Relaxed structures: Pnnm InS(100) on Fd-3m Si(110)

1 cell of InS(100) on 2 of Si(110), with [001] along [1-10]; the film is strained by +1.5% and −2.9% in the plane and +0.0% along its normal. The learned potential PET-MAD placed the film on the substrate, for up to three pairs of terminations. DFT then relaxed up to 6 Å on each side of the interface, with the rest of the substrate held and the rest of the film rigid, and the same atoms of each slab alone.

The interface (4 H, 20 In, 20 S and 48 Si atoms), relaxed in r2SCAN+rVV10:
92
Lattice="3.8403 0 0 0 10.862 0 0 0 61.44" pbc="T T F"
H 0.008 2.223 6.665
H 1.932 4.58 6.665
H 0.008 7.654 6.665
H 1.932 10.011 6.665
Si 1.927 0.02 7.881
Si 0.008 1.355 7.882
Si 1.927 5.451 7.881
Si 0.008 6.786 7.882
Si 0.006 2.723 9.781
Si 1.927 4.077 9.78
Si 0.006 8.154 9.781
Si 1.927 9.508 9.78
Si 1.922 0.004 11.695
Si 0.004 1.359 11.694
Si 1.922 5.435 11.695
Si 0.004 6.79 11.694
Si 0 2.716 13.608
Si 1.92 4.073 13.608
Si 0 8.146 13.608
Si 1.92 9.504 13.608
Si 1.92 0 15.528
Si 0 1.358 15.528
Si 1.92 5.431 15.528
Si 0 6.789 15.528
Si 0 2.716 17.449
Si 1.92 4.073 17.449
Si 0 8.146 17.449
Si 1.92 9.504 17.449
Si 1.92 0 19.369
Si 0 1.358 19.369
Si 1.92 5.431 19.369
Si 0 6.789 19.369
Si 0 2.716 21.289
Si 1.92 4.073 21.289
Si 0 8.146 21.289
Si 1.92 9.504 21.289
Si 1.92 0 23.209
Si 0 1.358 23.209
Si 1.92 5.431 23.209
Si 0 6.789 23.209
Si 3.839 2.759 25.074
Si 1.919 9.469 25.129
Si 1.919 4.109 25.164
Si 3.839 8.097 25.172
Si 3.839 1.373 26.928
Si 1.918 0.027 27.032
Si 1.919 5.431 27.143
Si 3.839 6.805 27.164
Si 1.917 9.16 28.585
Si 3.838 2.668 28.86
Si 1.917 4.039 29.073
Si 3.838 7.985 29.239
S 3.836 0.949 30.18
In 1.916 4.367 31.68
In 1.916 1.518 31.872
S 1.916 9.805 32.149
S 3.836 4.895 33.23
In 3.836 9.495 33.699
S 3.835 1.106 34.411
In 3.834 6.932 34.706
In 1.915 1.419 36.027
S 1.914 6.368 36.287
S 1.917 9.809 36.652
In 1.914 3.997 37.102
In 3.839 9.429 38.276
S 3.833 4.359 38.75
S 3.828 1.044 38.869
In 3.832 6.836 39.342
In 1.907 1.406 40.519
S 1.913 6.474 40.991
S 1.918 9.79 41.112
In 1.914 3.997 41.589
In 3.839 9.429 42.763
S 3.833 4.359 43.237
S 3.828 1.044 43.356
In 3.832 6.836 43.829
In 1.907 1.406 45.006
S 1.913 6.474 45.478
S 1.918 9.79 45.598
In 1.914 3.997 46.076
In 3.839 9.429 47.249
S 3.833 4.359 47.724
S 3.828 1.044 47.843
In 3.834 6.816 48.25
In 1.906 1.55 49.45
S 1.914 6.525 49.912
S 1.917 10.082 50.48
In 1.917 4.07 50.733
In 3.839 8.739 51.527
S 3.836 4.267 52.33
In 3.835 6.572 53.434
S 1.915 6.886 54.826

The strained slab of Pnnm InS(100) alone (20 In and 20 S atoms), relaxed in r2SCAN+rVV10:
40
Lattice="3.8403 0 0 0 10.862 0 0 0 38.4" pbc="T T F"
S 3.834 1.362 6.492
In 1.914 1.127 7.894
S 1.913 9.681 9.038
In 1.915 3.284 9.807
In 3.833 9.475 10.613
S 3.834 4.621 10.848
S 3.833 1.047 11.474
In 3.832 6.943 11.887
In 1.913 1.374 13.119
S 1.912 6.431 13.502
S 1.915 9.777 13.703
In 1.912 3.985 14.155
In 3.837 9.416 15.329
S 3.831 4.347 15.803
S 3.826 1.031 15.923
In 3.83 6.824 16.395
In 1.904 1.394 17.572
S 1.911 6.462 18.044
S 1.915 9.778 18.165
In 1.912 3.985 18.642
In 3.837 9.416 19.816
S 3.831 4.347 20.29
S 3.826 1.031 20.409
In 3.83 6.824 20.882
In 1.904 1.394 22.059
S 1.911 6.462 22.531
S 1.915 9.778 22.652
In 1.912 3.985 23.129
In 3.837 9.416 24.303
S 3.831 4.347 24.777
S 3.826 1.031 24.896
In 3.831 6.804 25.303
In 1.904 1.538 26.503
S 1.912 6.512 26.965
S 1.914 10.069 27.534
In 1.914 4.058 27.786
In 3.836 8.727 28.58
S 3.834 4.254 29.383
In 3.833 6.56 30.487
S 1.913 6.874 31.879
